Relaxed structures from a DFT study of these cases:
- the reaction Hf* + F* + H(Me2amd)(g) → Hf(Me2amd)* + HF(g) (Me2amd = N,N'-dimethylacetamidinate) at the added Hf atom (originally bonded to 6 F) on HfF4(100) with one added HfF4 unit
- the reaction Hf(Me2amd)* + 3 F* → HfF3(Me2amd)(g) (Me2amd = N,N'-dimethylacetamidinate) at the added Hf atom (originally bonded to 6 F) on HfF4(100) with one added HfF4 unit
- the reaction Hf* + 4 F* → HfF4(g) at the added Hf atom (originally bonded to 6 F) on HfF4(100) with one added HfF4 unit
- the reaction Hf* + 4 F* + H(Me2amd)(g) → HfF3(Me2amd)(g) + HF(g) (Me2amd = N,N'-dimethylacetamidinate) at the added Hf atom (originally bonded to 6 F) on HfF4(100) with one added HfF4 unit
- the etch reaction HfF4(s) + H(Me2amd)(g) → HfF3(Me2amd)(g) + HF(g) (Me2amd = N,N'-dimethylacetamidinate) of bulk HfF4 (C2/c)
- the added Hf atom (originally bonded to 6 F) carrying 1 Me2amd (the surface has 1 F fewer; Me2amd = N,N'-dimethylacetamidinate) on HfF4(100) with one added HfF4 unit

They can include metastable forms and reference structures, such as a clean host or a free molecule. Learned potentials proposed many of the starting structures, and made any amorphous part.

A slab (C4F131H9Hf33N2), relaxed in r2SCAN+rVV10 with the first 54 atoms held:
179
Lattice="12.5099 0 0 -3.1301 12.1119 0 0 0 35" pbc="T T F"
F 6.862 3.337 6
F -0.847 4.198 6.009
F -0.958 9.393 6
F 3.844 10.254 6.009
F 12.185 1.041 6.611
F 3.534 3.062 6.595
F 4.365 7.097 6.611
F 8.224 9.118 6.595
F 9.27 5.714 6.898
F 1.45 11.769 6.898
F 7.005 0.626 7.086
F -0.815 6.682 7.086
F 9.272 3.13 7.294
F 1.452 9.186 7.294
Hf 7.364 2.529 7.61
Hf 10.753 4.718 7.566
Hf -0.456 8.585 7.61
Hf 2.933 10.774 7.566
F 1.586 2.205 8.095
F 6.276 8.261 8.095
F 4.196 5.037 8.199
F 8.885 11.093 8.199
F 5.468 2.561 8.308
F 10.158 8.617 8.308
F 11.482 2.902 8.389
F 3.661 8.958 8.389
Hf -0.117 1.059 8.47
Hf 3.429 3.119 8.461
Hf 4.573 7.115 8.47
Hf 8.118 9.175 8.461
F 7.421 4.031 8.985
F -0.319 5.206 9.028
F -0.399 10.087 8.985
F 4.371 11.262 9.028
F 1.973 4.347 9.243
F 6.662 10.404 9.243
F 10.512 0.708 9.254
F 3.602 1.217 9.28
F 8.157 1.512 9.276
F 6.129 6.044 9.302
F 2.691 6.764 9.254
F 8.292 7.274 9.28
F 0.337 7.568 9.277
F -1.691 12.1 9.302
F 9.638 5.04 9.384
F 1.818 11.096 9.384
F 0.243 1.979 10.409
F 4.248 3.604 10.396
Hf 7.881 5.522 10.368
Hf 1.084 5.927 10.354
F 4.932 8.034 10.409
F 8.938 9.661 10.396
Hf 0.06 11.578 10.368
Hf 5.774 11.983 10.354
F 7.174 0.324 11.421
F 6.289 4.593 11.42
F 2.769 5.387 11.431
F -0.662 6.391 11.408
F 0.866 9.916 11.378
F 5.28 10.252 11.449
F -1.518 10.653 11.421
F 7.439 11.437 11.424
F 4.662 0.383 11.506
F 2.288 0.936 11.506
F 9.46 1.519 11.512
F 8.68 3.912 11.457
F 0.607 4.204 11.473
F 9.351 6.43 11.518
F 6.973 6.971 11.521
F 1.627 7.55 11.536
F -0.024 0.386 12.276
Hf 0.913 2.27 12.334
Hf 4.386 4.42 12.318
F 4.693 6.432 12.334
Hf 5.605 8.327 12.332
F 7.473 9.125 12.35
Hf 9.068 10.481 12.3
F 2.795 3.076 12.393
F 5.199 2.572 12.723
F 3.613 8.592 12.747
F 9.863 8.626 12.729
F 11.44 2.581 12.771
F 2.592 10.794 12.958
Hf 5.975 0.704 13.123
F 7.567 2.049 13.116
Hf 9.425 2.866 13.125
F 10.333 4.76 13.138
Hf 10.653 6.777 13.134
F -0.262 8.153 13.148
Hf 1.614 8.951 13.082
F -0.134 5.765 13.828
F 0.313 10.395 13.773
F 8.037 4.209 13.949
F 5.657 4.76 13.945
F 5.592 9.682 13.929
F -2.17 10.833 13.909
F 4.086 0.563 13.985
F 9.73 0.945 14.006
F 1.547 1.147 13.971
F 0.97 3.575 14.005
F 3.156 4.913 14.028
F 8.679 6.598 13.984
F 6.275 7.279 14.038
F 7.862 10.924 13.966
F 4.449 11.832 14.026
F 1.914 7.122 14.085
F 2.385 9.415 15.038
Hf -0.658 11.707 15.03
F 6.138 1.446 15.084
F 10.046 3.16 15.062
Hf 1.401 5.309 15.072
Hf 7.153 5.685 15.076
F -1.746 7.384 15.058
Hf 6.152 11.304 15.101
F -0.9 9.739 15.766
F 2.83 1.352 16.054
F -0.252 4.386 16.071
F 6.964 9.68 16.082
F 8.433 0.747 16.25
F 6.71 3.876 16.181
F 8.831 5.154 16.174
F 5.389 6.04 16.163
F 0.421 6.745 16.162
F 4.507 10.432 16.191
F 1.053 11.304 16.179
F 2.185 3.881 16.403
F 2.794 6.297 16.383
F 7.542 7.225 16.423
F -2.207 11.869 16.374
F 7.638 12.041 16.357
Hf 6.967 1.989 16.987
Hf 10.44 4.105 16.975
Hf 2.578 10.2 16.959
F 11.294 2.206 17.08
Hf -0.922 8.083 17.076
F 1.108 8.818 17.115
F 4.932 2.321 17.164
F 10.749 6.114 17.249
F 9.601 8.498 17.189
F 6.275 0.028 17.35
F 8.753 2.949 17.379
F 3.616 8.501 17.595
Hf 3.021 2.556 17.789
Hf 4.196 6.513 17.815
Hf 12.1 0.468 17.892
F 1.046 1.985 17.871
Hf 7.588 8.73 17.895
F 4.093 4.51 17.95
F -0.909 9.9 18.204
F 8.573 10.548 18.164
F 3.35 0.643 18.417
F 5.964 7.241 18.365
F 6.139 9.772 18.59
F 10.707 4.058 18.836
F -0.444 7.49 18.82
F 1.753 10.587 18.767
F 6.841 2.104 18.862
F -2.096 12.014 19.237
F 10.918 0.787 19.318
F 3.394 6.526 19.516
F 8.305 7.95 19.467
F 2.753 3.03 19.588
Hf -0.207 11.102 19.794
H 1.278 7.501 20.507
H 2.424 8.845 20.49
N 0.474 9.411 20.903
F 3.583 0.291 21.004
C 1.544 8.444 20.987
N -1.575 10.174 21.14
H 9.073 11.082 21.142
H 9 9.32 21.229
H -1.117 7.099 21.341
C -0.74 9.167 21.399
C 9.551 10.2 21.564
H 1.818 8.245 22.027
C -1.104 7.9 22.085
H 10.429 7.959 22.557
H 9.476 10.273 22.653
H -0.35 7.639 22.828

A slab (C4F131H9Hf33N2), relaxed in r2SCAN+rVV10 with the first 54 atoms held:
179
Lattice="12.5099 0 0 -3.1301 12.1119 0 0 0 35" pbc="T T F"
F 6.862 3.337 6
F -0.847 4.198 6.009
F -0.958 9.393 6
F 3.844 10.254 6.009
F 12.185 1.041 6.611
F 3.534 3.062 6.595
F 4.365 7.097 6.611
F 8.224 9.118 6.595
F 9.27 5.714 6.898
F 1.45 11.769 6.898
F 7.005 0.626 7.086
F -0.815 6.682 7.086
F 9.272 3.13 7.294
F 1.452 9.186 7.294
Hf 7.364 2.529 7.61
Hf 10.753 4.718 7.566
Hf -0.456 8.585 7.61
Hf 2.933 10.774 7.566
F 1.586 2.205 8.095
F 6.276 8.261 8.095
F 4.196 5.037 8.199
F 8.885 11.093 8.199
F 5.468 2.561 8.308
F 10.158 8.617 8.308
F 11.482 2.902 8.389
F 3.661 8.958 8.389
Hf -0.117 1.059 8.47
Hf 3.429 3.119 8.461
Hf 4.573 7.115 8.47
Hf 8.118 9.175 8.461
F 7.421 4.031 8.985
F -0.319 5.206 9.028
F -0.399 10.087 8.985
F 4.371 11.262 9.028
F 1.973 4.347 9.243
F 6.662 10.404 9.243
F 10.512 0.708 9.254
F 3.602 1.217 9.28
F 8.157 1.512 9.276
F 6.129 6.044 9.302
F 2.691 6.764 9.254
F 8.292 7.274 9.28
F 0.337 7.568 9.277
F -1.691 12.1 9.302
F 9.638 5.04 9.384
F 1.818 11.096 9.384
F 0.243 1.979 10.409
F 4.248 3.604 10.396
Hf 7.881 5.522 10.368
Hf 1.084 5.927 10.354
F 4.932 8.034 10.409
F 8.938 9.661 10.396
Hf 0.06 11.578 10.368
Hf 5.774 11.983 10.354
F 7.157 0.314 11.407
F 6.263 4.621 11.403
F 2.778 5.405 11.433
F -0.663 6.379 11.427
F 0.884 9.947 11.414
F -1.525 10.653 11.409
F 7.463 11.453 11.42
F 4.682 0.369 11.494
F 2.293 0.932 11.511
F 9.446 1.511 11.53
F 8.621 3.913 11.475
F 0.606 4.214 11.472
F 9.349 6.466 11.498
F 6.97 6.978 11.515
F 1.606 7.563 11.51
F 5.298 10.256 11.451
F 0 0.391 12.331
Hf 0.914 2.273 12.324
Hf 4.385 4.428 12.319
Hf 5.603 8.327 12.335
Hf 9.074 10.483 12.316
F 2.777 3.095 12.364
F 4.679 6.451 12.392
F 7.477 9.131 12.365
F 5.193 2.585 12.692
F 11.437 2.576 12.722
F 3.593 8.63 12.709
F 9.874 8.621 12.725
F 10.311 4.751 12.995
Hf 5.968 0.721 13.112
F 7.553 2.087 13.092
Hf 9.439 2.866 13.139
Hf 10.641 6.762 13.112
Hf 1.604 8.927 13.114
F 2.533 10.816 13.131
F -0.251 8.084 13.179
F 0.221 10.338 13.779
F 4.003 0.665 13.884
F 5.733 4.751 13.913
F 1.914 6.926 13.944
F 5.569 9.657 13.931
F -2.141 10.814 13.902
F 4.517 11.879 13.898
F 1.613 1.243 13.997
F 0.908 3.597 13.985
F -0.296 5.713 13.981
F 8.731 6.548 14.004
F 6.346 7.269 14.022
F 7.832 10.944 13.979
F 9.748 1.023 14.076
F 8.108 4.154 14.099
F 3.203 4.821 14.062
F 10.246 3.292 15.027
Hf -0.6 11.781 15
F 6.092 1.476 15.061
Hf 1.407 5.264 15.066
Hf 7.159 5.681 15.102
F -1.777 7.553 15.071
F 2.205 9.132 15.054
Hf 6.094 11.309 15.09
F 1.311 11.308 15.775
F 0.41 6.861 16.032
F -2.415 12.076 16.005
F 5.346 6.058 16.077
F 6.858 9.69 16.117
F -0.883 9.966 16.058
F 4.382 10.527 16.059
F 8.348 0.766 16.197
F 6.699 3.938 16.248
F 8.953 5.267 16.246
F 2.26 3.679 16.269
F -0.15 4.459 16.285
F 2.905 1.094 16.404
F 7.517 7.224 16.416
F 7.506 12.065 16.404
F 2.663 6.078 16.484
Hf -0.96 8.125 16.939
Hf 6.912 1.988 16.996
Hf 10.463 4.11 17.008
F 3.726 8.312 16.98
Hf 2.549 10.171 17.024
F 11.274 2.224 17.118
F 9.568 8.563 17.06
F 8.769 2.946 17.233
F 4.893 2.327 17.282
F 1.054 8.712 17.33
F 6.235 0.083 17.405
F -1.561 6.267 17.516
Hf 12.14 0.413 17.756
Hf 4.198 6.538 17.762
F 1.036 1.939 17.903
Hf 2.961 2.646 17.921
Hf 7.553 8.716 17.901
F 4.169 4.533 18
F 8.486 10.544 18.133
F 0.944 11.006 18.117
F 5.986 7.17 18.372
F -1.784 11.609 18.417
F -1.016 9.112 18.706
F 6.111 9.687 18.677
F 3.174 9.939 18.804
F 6.942 2.203 18.871
F 10.544 4.101 18.881
F 3.257 1.11 19.198
F 2.257 3.682 19.34
F 11.382 0.787 19.433
F 3.278 6.807 19.388
F 8.396 7.926 19.397
Hf -0.27 11.027 19.787
H 1.23 7.451 20.35
H 6.473 0.114 20.419
H -0.479 7.647 20.784
N 0.605 9.412 20.845
H 5.252 1.295 20.894
C 0.534 7.975 21.01
N 1.458 11.444 20.962
F -1.609 11.493 21.047
C 5.647 0.306 21.11
C 1.657 10.148 21.216
H 3.769 10.025 21.281
H 2.948 8.524 21.74
C 2.91 9.608 21.807
H 0.753 7.682 22.039
H 6.04 0.312 22.13
H 2.981 9.908 22.855

A slab (C4F131H9Hf33N2), relaxed in r2SCAN+rVV10 with the first 54 atoms held:
179
Lattice="12.5099 0 0 -3.1301 12.1119 0 0 0 35" pbc="T T F"
F 6.862 3.337 6
F -0.847 4.198 6.009
F -0.958 9.393 6
F 3.844 10.254 6.009
F 12.185 1.041 6.611
F 3.534 3.062 6.595
F 4.365 7.097 6.611
F 8.224 9.118 6.595
F 9.27 5.714 6.898
F 1.45 11.769 6.898
F 7.005 0.626 7.086
F -0.815 6.682 7.086
F 9.272 3.13 7.294
F 1.452 9.186 7.294
Hf 7.364 2.529 7.61
Hf 10.753 4.718 7.566
Hf -0.456 8.585 7.61
Hf 2.933 10.774 7.566
F 1.586 2.205 8.095
F 6.276 8.261 8.095
F 4.196 5.037 8.199
F 8.885 11.093 8.199
F 5.468 2.561 8.308
F 10.158 8.617 8.308
F 11.482 2.902 8.389
F 3.661 8.958 8.389
Hf -0.117 1.059 8.47
Hf 3.429 3.119 8.461
Hf 4.573 7.115 8.47
Hf 8.118 9.175 8.461
F 7.421 4.031 8.985
F -0.319 5.206 9.028
F -0.399 10.087 8.985
F 4.371 11.262 9.028
F 1.973 4.347 9.243
F 6.662 10.404 9.243
F 10.512 0.708 9.254
F 3.602 1.217 9.28
F 8.157 1.512 9.276
F 6.129 6.044 9.302
F 2.691 6.764 9.254
F 8.292 7.274 9.28
F 0.337 7.568 9.277
F -1.691 12.1 9.302
F 9.638 5.04 9.384
F 1.818 11.096 9.384
F 0.243 1.979 10.409
F 4.248 3.604 10.396
Hf 7.881 5.522 10.368
Hf 1.084 5.927 10.354
F 4.932 8.034 10.409
F 8.938 9.661 10.396
Hf 0.06 11.578 10.368
Hf 5.774 11.983 10.354
F 7.139 0.331 11.37
F 6.279 4.594 11.404
F 2.768 5.392 11.435
F -0.675 6.419 11.396
F 0.892 9.931 11.385
F -1.527 10.652 11.427
F 7.452 11.44 11.424
F 4.654 0.366 11.528
F 2.282 0.927 11.506
F 9.45 1.501 11.537
F 8.664 3.924 11.468
F 0.593 4.216 11.473
F 9.352 6.467 11.492
F 6.965 6.965 11.521
F 1.597 7.552 11.529
F 5.285 10.261 11.46
F -0.026 0.391 12.312
Hf 0.91 2.268 12.322
Hf 4.389 4.42 12.313
Hf 5.597 8.325 12.338
F 7.473 9.121 12.348
Hf 9.065 10.483 12.318
F 2.774 3.083 12.353
F 4.676 6.438 12.355
F 5.174 2.571 12.721
F 11.435 2.587 12.733
F 3.599 8.622 12.729
F 9.868 8.634 12.759
Hf 6 0.719 13.101
F 7.551 2.111 13.05
Hf 9.438 2.872 13.141
F 10.327 4.763 13.058
Hf 10.647 6.768 13.097
Hf 1.603 8.953 13.11
F 2.592 10.815 13.086
F -0.265 8.142 13.221
F 0.247 10.458 13.686
F -0.177 5.74 13.809
F 4.593 11.897 13.821
F 5.72 4.75 13.908
F -2.195 10.854 13.945
F 4.122 0.618 14.019
F 1.593 1.18 13.972
F 0.926 3.558 13.995
F 8.099 4.182 14.046
F 3.189 4.819 14.039
F 8.688 6.571 13.955
F 1.961 7.007 13.971
F 6.292 7.26 14.02
F 5.591 9.643 13.959
F 7.809 10.903 13.987
F 9.754 1.036 14.092
Hf 1.399 5.288 15.013
Hf -0.6 11.755 15.008
F 6.222 1.43 15.067
F 10.155 3.272 15.062
Hf 7.167 5.689 15.083
F -1.785 7.335 15.075
F 2.104 9.287 15.053
Hf 6.089 11.315 15.097
F -0.864 9.731 15.765
F 4.256 10.61 15.933
F 0.428 6.842 16.012
F 2.853 1.342 16.133
F -0.254 4.497 16.136
F 5.376 5.98 16.102
F 6.773 3.898 16.202
F 1.014 11.276 16.197
F 8.422 0.72 16.31
F 2.121 3.787 16.35
F 8.931 5.286 16.258
F 6.661 9.764 16.319
F -2.166 11.857 16.347
F 7.654 12.076 16.286
F 2.711 6.117 16.361
F 7.484 7.275 16.354
F 3.727 8.31 16.782
Hf -0.943 8.105 16.916
Hf 6.942 1.98 17.009
Hf 10.451 4.134 17.013
F 9.582 8.529 16.971
F 11.311 2.247 17.084
F 4.92 2.419 17.139
Hf 2.594 10.143 17.102
F 8.78 2.947 17.33
F 1.095 8.684 17.322
F 6.171 0.102 17.409
F -1.546 6.248 17.537
Hf 4.169 6.588 17.694
Hf 12.099 0.449 17.808
Hf 3.007 2.634 17.808
F 1.048 1.932 17.939
Hf 7.634 8.694 17.933
F 4.052 4.58 17.98
F 8.589 10.53 18.012
F 5.921 7.307 18.307
F -1.009 9.323 18.492
F 3.355 0.843 18.629
F 3.695 9.909 18.628
F 1.322 10.672 18.705
F 6.837 2.227 18.88
F 10.667 4.065 18.877
F 6.511 9.632 19.131
F -2.086 11.767 19.067
F 3.128 6.877 19.235
F 8.529 7.61 19.197
F 11.021 0.754 19.317
F 2.641 3.231 19.576
Hf -0.275 11.153 19.897
H 3.13 11.287 20.592
H 6.228 0.908 20.911
F -0.632 9.703 21.048
N 1.258 11.994 21.135
C 2.702 12.054 21.234
N 2.3 0.522 21.344
H 0.273 0.961 21.336
H 1.311 2.389 21.428
C 3.563 0.765 21.693
C 1.194 1.354 21.762
H 3.698 2.842 22.054
H 3.036 11.857 22.257
C 3.97 1.909 22.552
H 5.038 1.906 22.754
H 1.083 1.348 22.85
H 3.423 1.877 23.496

A slab (C4F131H9Hf33N2), relaxed in r2SCAN+rVV10 with the first 54 atoms held:
179
Lattice="12.5099 0 0 -3.1301 12.1119 0 0 0 35" pbc="T T F"
F 6.862 3.337 6
F -0.847 4.198 6.009
F -0.958 9.393 6
F 3.844 10.254 6.009
F 12.185 1.041 6.611
F 3.534 3.062 6.595
F 4.365 7.097 6.611
F 8.224 9.118 6.595
F 9.27 5.714 6.898
F 1.45 11.769 6.898
F 7.005 0.626 7.086
F -0.815 6.682 7.086
F 9.272 3.13 7.294
F 1.452 9.186 7.294
Hf 7.364 2.529 7.61
Hf 10.753 4.718 7.566
Hf -0.456 8.585 7.61
Hf 2.933 10.774 7.566
F 1.586 2.205 8.095
F 6.276 8.261 8.095
F 4.196 5.037 8.199
F 8.885 11.093 8.199
F 5.468 2.561 8.308
F 10.158 8.617 8.308
F 11.482 2.902 8.389
F 3.661 8.958 8.389
Hf -0.117 1.059 8.47
Hf 3.429 3.119 8.461
Hf 4.573 7.115 8.47
Hf 8.118 9.175 8.461
F 7.421 4.031 8.985
F -0.319 5.206 9.028
F -0.399 10.087 8.985
F 4.371 11.262 9.028
F 1.973 4.347 9.243
F 6.662 10.404 9.243
F 10.512 0.708 9.254
F 3.602 1.217 9.28
F 8.157 1.512 9.276
F 6.129 6.044 9.302
F 2.691 6.764 9.254
F 8.292 7.274 9.28
F 0.337 7.568 9.277
F -1.691 12.1 9.302
F 9.638 5.04 9.384
F 1.818 11.096 9.384
F 0.243 1.979 10.409
F 4.248 3.604 10.396
Hf 7.881 5.522 10.368
Hf 1.084 5.927 10.354
F 4.932 8.034 10.409
F 8.938 9.661 10.396
Hf 0.06 11.578 10.368
Hf 5.774 11.983 10.354
F 7.162 0.326 11.414
F 8.658 3.904 11.441
F 6.279 4.595 11.418
F 2.769 5.394 11.438
F -0.654 6.378 11.425
F 0.863 9.95 11.424
F 5.289 10.257 11.444
F -1.519 10.651 11.414
F 7.456 11.447 11.416
F 4.666 0.385 11.507
F 2.289 0.926 11.515
F 9.448 1.518 11.51
F 0.614 4.201 11.477
F 9.343 6.444 11.52
F 6.968 6.965 11.524
F 1.629 7.568 11.506
F -0.009 0.388 12.308
Hf 0.914 2.265 12.344
Hf 4.379 4.42 12.319
Hf 5.609 8.325 12.326
F 7.481 9.124 12.343
Hf 9.082 10.48 12.296
F 2.784 3.076 12.377
F 4.684 6.436 12.353
F 5.175 2.57 12.743
F 11.436 2.587 12.741
F 3.614 8.61 12.716
F 9.872 8.631 12.723
F 2.566 10.8 13.037
Hf 5.968 0.706 13.118
F 7.552 2.073 13.119
Hf 9.424 2.881 13.105
F 10.325 4.767 13.065
Hf 10.649 6.783 13.15
F -0.251 8.124 13.133
Hf 1.62 8.924 13.098
F 5.672 4.759 13.931
F -0.202 5.75 13.91
F 5.6 9.678 13.906
F 0.305 10.315 13.886
F -2.139 10.826 13.919
F 7.877 10.942 13.937
F 4.494 11.858 13.939
F 4.059 0.537 13.988
F 9.751 0.994 13.998
F 1.578 1.168 14.012
F 0.944 3.576 14.011
F 8.053 4.22 13.961
F 8.698 6.594 14.013
F 1.927 7.019 14.002
F 6.284 7.276 14.039
F 3.17 4.848 14.05
F 10.103 3.245 15.021
F 2.361 9.262 15.022
Hf 6.163 11.323 15.044
F 6.104 1.41 15.091
Hf 1.403 5.293 15.083
Hf 7.142 5.682 15.077
F -1.748 7.484 15.059
Hf -0.642 11.702 15.07
F 6.984 9.716 16.044
F -0.95 9.837 15.964
F 0.459 6.859 16.115
F 4.532 10.493 16.09
F 8.41 0.755 16.198
F 2.877 1.265 16.204
F 6.683 3.832 16.157
F -0.193 4.445 16.159
F 8.784 5.165 16.226
F 5.386 5.98 16.163
F 1.114 11.277 16.21
F -2.268 11.95 16.34
F 7.614 12.105 16.275
F 2.203 3.778 16.4
F 2.762 6.158 16.406
F 7.512 7.249 16.412
Hf 2.691 10.158 16.935
Hf 6.963 1.973 16.982
F 11.342 2.265 16.983
Hf 10.436 4.13 16.953
Hf -0.899 8.087 17.124
F 3.792 8.344 17.103
F 10.757 6.136 17.2
F 4.916 2.287 17.301
F 8.78 2.921 17.301
F 9.615 8.477 17.291
F 1.089 8.934 17.256
F 6.266 0.042 17.378
Hf 12.006 0.507 17.833
Hf 4.198 6.502 17.807
Hf 2.991 2.545 17.865
Hf 7.543 8.74 17.882
F 1.021 1.988 17.962
F 4.021 4.5 18.057
F 8.464 10.584 18.082
F 5.98 7.149 18.405
F 6.01 9.717 18.48
F -0.969 9.866 18.507
F 3.24 0.616 18.693
F 10.672 4.055 18.816
F -0.37 7.404 18.807
F 2.821 10.054 18.82
F 6.933 2.179 18.859
F 10.695 0.846 19.139
F -2.319 11.987 19.231
F 3.252 6.785 19.413
F 8.218 8.121 19.535
F 2.78 2.982 19.694
Hf -0.524 11.164 20.035
H 6.423 0.127 20.244
H 5.209 1.372 20.529
N 1.386 11.555 20.83
C 5.584 0.414 20.881
H 1.065 7.513 20.929
N 0.472 9.539 20.994
C 1.548 10.284 21.231
H -0.636 7.803 21.259
C 0.368 8.169 21.456
H 3.662 10.283 21.461
F -1.515 11.529 21.595
H 2.891 8.704 21.716
H 5.948 0.552 21.903
C 2.791 9.776 21.869
H 0.556 8.108 22.531
H 2.754 9.973 22.944
